Relaxed structures from a DFT study of N on Si's site at the 30° Shockley partial in Si (Fd-3m)

They can include metastable forms and reference structures, such as a clean host or a free molecule. Learned potentials proposed many of the starting structures, and made any amorphous part.

The defect in the dipole's cell (NSi575, net moment 1 μB), relaxed in r2SCAN:
576
Lattice="20.5541 -18.8822 0.9265 19.5229 18.8822 -0.7957 0 0 15.3992" pbc="T T T"
Si 11.991 9.033 -0.319
Si 27.576 9.801 -0.274
Si 16.499 5.891 -0.152
Si 25.39 6.664 -0.175
Si 25.365 9.013 -0.185
Si 14.226 9.829 -0.211
Si 14.245 12.204 -0.197
Si 16.552 3.533 -0.084
Si 23.236 3.527 -0.07
Si 23.178 5.88 -0.125
Si 18.725 6.669 -0.123
Si 18.705 9.026 -0.141
Si 20.929 9.807 -0.135
Si 20.936 12.164 -0.108
Si 23.157 12.947 -0.133
Si 16.493 12.962 -0.121
Si 16.543 15.321 -0.051
Si 23.189 15.304 -0.069
Si 21.027 2.74 -0.045
Si 18.788 16.109 -0.023
Si 12.38 -0.414 0.142
Si 18.932 -0.396 0.081
Si 14.553 0.388 0.07
Si 21.143 0.386 0.058
Si 12.423 -2.782 0.266
Si 25.777 -2.732 0.256
Si 28.097 -6.646 0.404
Si 10.289 -6.041 0.434
Si 10.283 -3.731 0.436
Si 30.328 -5.821 0.505
Si 30.35 -3.425 0.452
Si 8.052 -6.744 0.551
Si 5.874 -2.776 0.668
Si 32.608 -2.701 0.846
Si 5.946 -0.394 0.841
Si 3.781 0.409 0.93
Si 39.511 -0.403 1.05
Si 37.309 0.4 1.095
Si 4.059 2.764 1.159
Si 6.329 3.53 1.241
Si 32.807 -0.361 1.292
Si 6.375 5.896 1.318
Si 33.107 3.614 1.444
Si 33.131 5.949 1.483
Si 8.624 6.651 1.517
Si 28.71 6.687 1.595
Si 28.694 9.032 1.622
Si 10.875 9.846 1.578
Si 9.18 -0.626 1.72
Si 10.949 2.693 1.681
Si 30.905 2.864 1.669
Si 13.136 5.88 1.681
Si 26.506 5.895 1.743
Si 15.353 9.039 1.729
Si 24.254 9.797 1.749
Si 13.174 3.516 1.763
Si 26.546 3.546 1.805
Si 19.843 5.883 1.811
Si 15.365 6.674 1.755
Si 22.062 6.664 1.8
Si 22.037 9.017 1.787
Si 17.588 9.812 1.781
Si 24.252 12.146 1.774
Si 17.603 12.171 1.806
Si 19.834 12.954 1.825
Si 24.509 0.394 1.937
Si 17.683 2.747 1.864
Si 24.353 2.745 1.86
Si 19.902 3.527 1.869
Si 19.881 15.311 1.894
Si 22.108 16.106 1.879
Si 15.605 -0.4 2.041
Si 22.297 -0.396 1.976
Si 28.839 -0.369 1.976
Si 11.244 0.365 2.039
Si 17.812 0.393 2.003
Si 17.957 -16.118 2.097
Si 20.184 -15.321 2.077
Si 20.234 -12.963 2.149
Si 20.188 -3.532 2.113
Si 15.729 -2.755 2.128
Si 22.407 -2.748 2.118
Si 15.819 -12.157 2.206
Si 22.466 -12.178 2.166
Si 15.823 -9.808 2.23
Si 22.486 -9.818 2.196
Si 18.039 -9.024 2.192
Si 24.719 -9.037 2.244
Si 18.02 -6.671 2.179
Si 24.713 -6.674 2.223
Si 13.572 -5.91 2.241
Si 20.238 -5.887 2.169
Si 13.53 -3.556 2.192
Si 26.912 -3.521 2.223
Si 11.388 -9.074 2.345
Si 26.944 -5.884 2.302
Si 9.167 -2.887 2.328
Si 29.135 -2.697 2.306
Si 30.897 0.615 2.31
Si 29.2 -9.847 2.401
Si 11.376 -6.734 2.369
Si 31.451 -6.651 2.463
Si 6.942 -5.962 2.493
Si 6.958 -3.622 2.543
Si 33.7 -5.9 2.66
Si 33.751 -3.538 2.741
Si 7.242 0.361 2.698
Si 36.014 -2.771 2.818
Si 2.709 -0.406 2.845
Si 0.52 0.401 2.889
Si 36.284 -0.417 3.034
Si 34.124 0.39 3.123
Si 7.471 2.703 3.151
Si 34.2 2.768 3.312
Si 32.027 6.72 3.425
Si 9.744 3.431 3.537
Si 9.75 5.824 3.477
Si 29.788 6.024 3.545
Si 11.991 9.031 3.531
Si 29.793 3.717 3.552
Si 11.986 6.649 3.578
Si 14.231 9.812 3.647
Si 27.582 9.807 3.572
Si 14.32 2.737 3.73
Si 27.656 2.769 3.728
Si 16.493 5.892 3.701
Si 23.182 5.883 3.724
Si 18.722 6.669 3.729
Si 25.393 6.674 3.674
Si 18.703 9.027 3.712
Si 25.368 9.024 3.665
Si 20.929 9.809 3.717
Si 14.256 12.178 3.668
Si 20.939 12.167 3.744
Si 16.497 12.952 3.737
Si 23.164 12.95 3.717
Si 21.029 2.743 3.805
Si 16.546 3.531 3.769
Si 23.236 3.53 3.781
Si 16.553 15.309 3.812
Si 23.207 15.309 3.781
Si 18.79 16.105 3.837
Si 18.967 -0.393 3.919
Si 25.532 -0.395 3.923
Si 21.173 0.391 3.898
Si 27.704 0.403 3.871
Si 21.274 -16.115 3.992
Si 16.882 -15.31 4.045
Si 23.516 -15.322 4.019
Si 19.063 -2.747 4.028
Si 12.231 -0.429 4.048
Si 14.447 0.386 3.951
Si 16.917 -12.955 4.111
Si 23.573 -12.962 4.094
Si 19.137 -12.17 4.084
Si 19.147 -9.813 4.114
Si 21.37 -9.031 4.118
Si 21.354 -6.674 4.104
Si 16.907 -5.89 4.105
Si 23.579 -5.895 4.133
Si 16.854 -3.537 4.053
Si 23.531 -3.538 4.067
Si 12.417 -2.776 4.123
Si 25.75 -2.742 4.109
Si 25.816 -12.187 4.16
Si 12.51 -9.832 4.245
Si 25.843 -9.819 4.183
Si 14.715 -9.027 4.164
Si 14.696 -6.678 4.156
Si 28.083 -9.038 4.3
Si 28.093 -6.657 4.253
Si 10.246 -5.918 4.29
Si 10.226 -3.556 4.299
Si 30.346 -3.449 4.292
Si 8.046 -6.729 4.4
Si 30.331 -5.837 4.351
Si 5.914 -2.801 4.516
Si 6.113 -0.435 4.64
Si 32.63 -2.733 4.656
Si 3.898 0.388 4.749
Si 30.942 0.618 4.763
Si 39.514 -0.409 4.941
Si 32.996 -0.405 5.016
Si 37.339 0.4 4.994
Si 4.075 2.752 5.003
Si 6.34 3.516 5.077
Si 6.381 5.886 5.161
Si 33.136 3.618 5.255
Si 33.142 5.955 5.324
Si 30.935 2.877 5.385
Si 8.627 6.645 5.364
Si 10.873 9.841 5.429
Si 10.921 2.679 5.546
Si 13.126 5.871 5.535
Si 28.685 6.745 5.491
Si 28.684 9.073 5.498
Si 13.159 3.501 5.618
Si 26.545 3.545 5.65
Si 26.499 5.9 5.598
Si 15.359 6.668 5.613
Si 15.35 9.035 5.592
Si 22.038 9.016 5.638
Si 17.586 9.81 5.636
Si 24.254 9.797 5.602
Si 24.248 12.144 5.63
Si 28.996 -0.348 5.731
Si 17.688 2.748 5.712
Si 24.346 2.747 5.715
Si 19.904 3.528 5.72
Si 19.847 5.883 5.661
Si 22.065 6.663 5.651
Si 17.603 12.17 5.665
Si 19.835 12.954 5.68
Si 22.113 16.106 5.729
Si 17.843 0.395 5.83
Si 24.444 0.395 5.839
Si 19.884 15.313 5.75
Si 17.962 -16.113 5.95
Si 20.186 -15.315 5.933
Si 15.644 -0.399 5.851
Si 22.252 -0.399 5.86
Si 20.237 -12.958 6.002
Si 15.828 -12.15 6.049
Si 22.466 -12.172 6.02
Si 22.488 -9.812 6.048
Si 18.041 -9.022 6.044
Si 18.017 -6.67 6.034
Si 20.234 -5.888 6.023
Si 13.538 -3.554 6.042
Si 20.181 -3.534 5.967
Si 15.737 -2.753 5.972
Si 22.397 -2.752 5.974
Si 11.09 0.346 5.989
Si 15.825 -9.802 6.08
Si 24.721 -9.032 6.096
Si 24.717 -6.668 6.072
Si 13.579 -5.906 6.086
Si 26.95 -5.875 6.147
Si 26.92 -3.507 6.065
Si 29.154 -2.685 6.138
Si 11.388 -9.063 6.173
Si 11.381 -6.728 6.172
Si 29.2 -9.854 6.251
Si 31.446 -6.658 6.315
Si 9.143 -2.879 6.307
Si 6.941 -5.975 6.359
Si 6.943 -3.634 6.427
Si 33.695 -5.906 6.511
Si 33.741 -3.546 6.585
Si 36.001 -2.77 6.668
Si 2.748 -0.405 6.671
Si 0.545 0.396 6.743
Si 7.084 0.39 6.651
Si 36.226 -0.411 6.898
Si 9.138 -0.625 6.96
Si 34.056 0.413 6.966
Si 7.443 2.721 7.022
Si 34.179 2.777 7.15
Si 9.743 5.831 7.332
Si 32.028 6.728 7.265
Si 9.73 3.441 7.394
Si 29.836 3.614 7.354
Si 29.817 5.951 7.369
Si 11.982 6.652 7.43
Si 11.99 9.033 7.383
Si 25.387 6.671 7.529
Si 25.364 9.018 7.518
Si 14.225 9.829 7.506
Si 27.578 9.799 7.452
Si 14.242 12.205 7.535
Si 14.332 2.736 7.577
Si 27.672 2.765 7.565
Si 16.552 3.533 7.618
Si 23.232 3.528 7.635
Si 16.499 5.891 7.551
Si 23.178 5.881 7.58
Si 18.726 6.669 7.58
Si 18.705 9.026 7.564
Si 20.93 9.806 7.568
Si 20.936 12.163 7.596
Si 23.157 12.947 7.57
Si 16.489 12.964 7.592
Si 23.189 15.303 7.637
Si 25.633 -0.387 7.739
Si 27.851 0.412 7.67
Si 21.025 2.741 7.659
Si 16.536 15.324 7.671
Si 18.782 16.11 7.691
Si 21.279 -16.117 7.842
Si 12.381 -0.413 7.842
Si 18.935 -0.394 7.792
Si 14.555 0.388 7.77
Si 21.147 0.388 7.779
Si 16.871 -15.312 7.893
Si 23.522 -15.327 7.864
Si 23.576 -12.966 7.941
Si 19.134 -12.171 7.936
Si 16.848 -3.534 7.908
Si 23.538 -3.532 7.916
Si 19.058 -2.748 7.884
Si 16.913 -12.956 7.959
Si 25.819 -12.194 8.007
Si 19.148 -9.814 7.965
Si 25.843 -9.824 8.031
Si 14.711 -9.028 8.015
Si 21.372 -9.029 7.97
Si 14.687 -6.68 8.01
Si 21.358 -6.672 7.954
Si 16.899 -5.888 7.959
Si 23.584 -5.89 7.982
Si 12.424 -2.782 7.968
Si 25.762 -2.739 7.953
Si 12.497 -9.812 8.093
Si 28.082 -9.041 8.148
Si 28.089 -6.66 8.1
Si 10.29 -6.041 8.138
Si 10.284 -3.731 8.138
Si 30.331 -3.448 8.133
Si 30.323 -5.837 8.2
Si 8.054 -6.746 8.265
Si 5.875 -2.78 8.372
Si 32.606 -2.74 8.495
Si 5.945 -0.397 8.549
Si 3.779 0.407 8.644
Si 32.909 -0.409 8.83
Si 39.488 -0.403 8.8
Si 37.274 0.393 8.87
Si 4.059 2.763 8.864
Si 6.328 3.529 8.944
Si 30.869 0.606 8.976
Si 6.374 5.895 9.02
Si 33.126 3.615 9.105
Si 33.135 5.949 9.165
Si 8.623 6.651 9.219
Si 30.922 2.88 9.271
Si 28.725 6.66 9.347
Si 10.873 9.846 9.28
Si 9.183 -0.626 9.417
Si 10.949 2.693 9.381
Si 13.135 5.881 9.381
Si 26.51 5.894 9.442
Si 15.352 9.038 9.438
Si 28.703 9.013 9.355
Si 13.173 3.517 9.463
Si 26.552 3.547 9.485
Si 19.844 5.881 9.514
Si 15.365 6.673 9.46
Si 22.062 6.663 9.504
Si 22.038 9.016 9.49
Si 17.586 9.814 9.485
Si 24.256 9.795 9.454
Si 24.254 12.145 9.477
Si 17.6 12.174 9.514
Si 19.832 12.955 9.53
Si 17.684 2.745 9.566
Si 24.361 2.742 9.56
Si 19.902 3.526 9.573
Si 19.877 15.312 9.602
Si 22.105 16.105 9.584
Si 15.603 -0.401 9.744
Si 22.316 -0.395 9.702
Si 28.918 -0.387 9.659
Si 11.245 0.366 9.738
Si 17.81 0.391 9.709
Si 24.535 0.393 9.676
Si 17.947 -16.121 9.798
Si 20.177 -15.324 9.781
Si 20.191 -3.531 9.818
Si 15.729 -2.756 9.831
Si 22.412 -2.748 9.826
Si 20.231 -12.965 9.853
Si 15.823 -12.157 9.899
Si 22.463 -12.18 9.869
Si 15.824 -9.808 9.928
Si 22.485 -9.819 9.898
Si 18.04 -9.024 9.893
Si 24.718 -9.038 9.945
Si 18.022 -6.671 9.882
Si 24.712 -6.674 9.923
Si 13.572 -5.912 9.945
Si 20.24 -5.886 9.873
Si 13.53 -3.557 9.895
Si 26.91 -3.522 9.915
Si 26.943 -5.886 9.998
Si 9.169 -2.887 10.029
Si 29.14 -2.717 9.996
Si 29.198 -9.847 10.104
Si 11.39 -9.077 10.053
Si 11.377 -6.736 10.074
Si 31.443 -6.652 10.165
Si 6.944 -5.964 10.203
Si 6.96 -3.624 10.247
Si 33.674 -5.856 10.38
Si 7.25 0.363 10.397
Si 33.693 -3.47 10.47
Si 35.97 -2.751 10.527
Si 2.702 -0.407 10.561
Si 0.508 0.399 10.616
Si 36.091 -0.389 10.789
Si 33.846 0.414 10.88
Si 7.474 2.705 10.851
Si 34.16 2.765 10.999
Si 32.03 6.684 11.123
Si 9.745 3.433 11.237
Si 9.751 5.826 11.178
Si 11.99 9.034 11.233
Si 29.861 3.514 11.283
Si 29.836 5.875 11.267
Si 11.986 6.652 11.278
Si 14.224 9.827 11.349
Si 27.588 9.796 11.289
Si 14.319 2.736 11.43
Si 27.66 2.771 11.405
Si 16.494 5.887 11.401
Si 23.186 5.88 11.426
Si 18.721 6.667 11.429
Si 25.399 6.667 11.377
Si 18.704 9.025 11.411
Si 25.371 9.017 11.367
Si 20.929 9.807 11.416
Si 14.24 12.202 11.371
Si 20.942 12.165 11.442
Si 23.165 12.949 11.417
Si 16.485 12.966 11.437
Si 21.035 2.741 11.506
Si 16.545 3.528 11.469
Si 23.245 3.526 11.481
Si 16.527 15.327 11.512
Si 23.21 15.307 11.479
Si 18.77 16.109 11.537
Si 18.968 -0.396 11.625
Si 25.662 -0.386 11.638
Si 21.176 0.388 11.608
Si 27.873 0.438 11.588
Si 21.266 -16.115 11.698
Si 16.858 -15.324 11.742
Si 23.51 -15.322 11.722
Si 19.062 -2.751 11.73
Si 12.228 -0.43 11.748
Si 14.442 0.385 11.651
Si 16.901 -12.968 11.811
Si 23.572 -12.962 11.796
Si 19.124 -12.176 11.786
Si 19.143 -9.818 11.815
Si 21.37 -9.03 11.82
Si 21.36 -6.671 11.806
Si 16.903 -5.897 11.807
Si 23.589 -5.886 11.835
Si 16.852 -3.543 11.755
Si 23.549 -3.528 11.772
Si 12.416 -2.777 11.824
Si 25.779 -2.733 11.814
Si 25.814 -12.186 11.862
Si 12.507 -9.86 11.947
Si 25.842 -9.818 11.884
Si 14.709 -9.045 11.866
Si 14.693 -6.692 11.858
Si 28.079 -9.037 12.002
Si 28.087 -6.656 11.953
Si 10.246 -5.92 11.993
Si 10.226 -3.558 12
Si 30.319 -3.469 11.989
Si 8.049 -6.737 12.109
Si 30.32 -5.85 12.055
Si 5.915 -2.797 12.214
Si 6.124 -0.433 12.336
Si 32.512 -2.595 12.378
Si 3.913 0.39 12.444
Si 39.447 -0.403 12.645
Si 37.242 0.405 12.708
Si 4.078 2.755 12.701
Si 32.483 -0.175 12.817
Si 6.342 3.519 12.776
Si 6.383 5.889 12.86
Si 33.062 3.492 12.972
Si 33.087 5.864 13.028
N 30.89 0.65 13.128
Si 30.912 2.474 13.136
Si 8.629 6.648 13.064
Si 10.874 9.847 13.13
Si 10.922 2.68 13.246
Si 13.126 5.871 13.234
Si 28.72 6.67 13.191
Si 28.7 9.019 13.195
Si 13.158 3.502 13.317
Si 26.562 3.534 13.349
Si 26.51 5.885 13.296
Si 15.359 6.667 13.308
Si 22.064 6.662 13.348
Si 15.351 9.033 13.282
Si 22.038 9.015 13.336
Si 17.585 9.811 13.33
Si 24.254 9.793 13.3
Si 24.25 12.142 13.329
Si 29.291 -0.168 13.428
Si 17.688 2.745 13.41
Si 24.362 2.741 13.413
Si 19.905 3.527 13.417
Si 19.846 5.882 13.359
Si 17.603 12.172 13.354
Si 19.835 12.955 13.373
Si 19.884 15.313 13.439
Si 22.113 16.107 13.421
Si 15.637 -0.402 13.549
Si 17.835 0.392 13.527
Si 24.496 0.389 13.528
Si 20.169 -15.316 13.633
Si 22.286 -0.401 13.553
Si 17.936 -16.112 13.654
Si 20.232 -12.956 13.702
Si 22.465 -12.165 13.72
Si 22.496 -9.801 13.748
Si 18.023 -9.045 13.744
Si 18.009 -6.686 13.734
Si 20.23 -5.896 13.723
Si 13.535 -3.56 13.741
Si 20.182 -3.539 13.667
Si 15.733 -2.756 13.671
Si 22.402 -2.754 13.673
Si 11.09 0.347 13.688
Si 15.785 -12.208 13.753
Si 15.803 -9.845 13.78
Si 24.733 -9.01 13.796
Si 24.743 -6.636 13.774
Si 13.576 -5.914 13.785
Si 26.986 -5.823 13.85
Si 26.982 -3.43 13.772
Si 29.249 -2.569 13.843
Si 11.39 -9.08 13.871
Si 11.38 -6.741 13.871
Si 29.2 -9.849 13.951
Si 31.442 -6.652 14.018
Si 9.143 -2.877 14.006
Si 6.938 -5.967 14.054
Si 6.943 -3.628 14.124
Si 33.673 -5.852 14.2
Si 33.692 -3.466 14.278
Si 2.754 -0.404 14.35
Si 7.09 0.392 14.348
Si 35.968 -2.752 14.367
Si 0.554 0.4 14.409
Si 36.071 -0.387 14.598
Si 9.14 -0.623 14.661
Si 33.842 0.442 14.712
Si 7.446 2.723 14.72
Si 34.156 2.783 14.889
Si 9.745 5.832 15.031
Si 32.023 6.696 14.97
Si 9.731 3.442 15.093
Si 29.868 3.468 15.068
Si 29.843 5.848 15.071
Si 11.983 6.652 15.129
Si 27.924 0.425 15.338
Si 14.332 2.736 15.275
Si 27.662 2.761 15.286
Si 25.69 -0.386 15.428
Si 21.278 -16.115 15.535
Si 16.856 -15.316 15.605
Si 23.522 -15.323 15.558
Si 23.578 -12.962 15.637
Si 19.126 -12.173 15.635
Si 16.845 -3.539 15.605
Si 23.549 -3.527 15.613
Si 19.055 -2.751 15.579
Si 16.902 -12.962 15.664
Si 25.821 -12.19 15.704
Si 19.145 -9.816 15.663
Si 25.848 -9.818 15.73
Si 14.704 -9.044 15.713
Si 21.371 -9.028 15.668
Si 14.683 -6.691 15.707
Si 21.362 -6.671 15.652
Si 16.894 -5.895 15.657
Si 23.59 -5.885 15.681
Si 12.492 -9.836 15.791
Si 28.085 -9.031 15.847
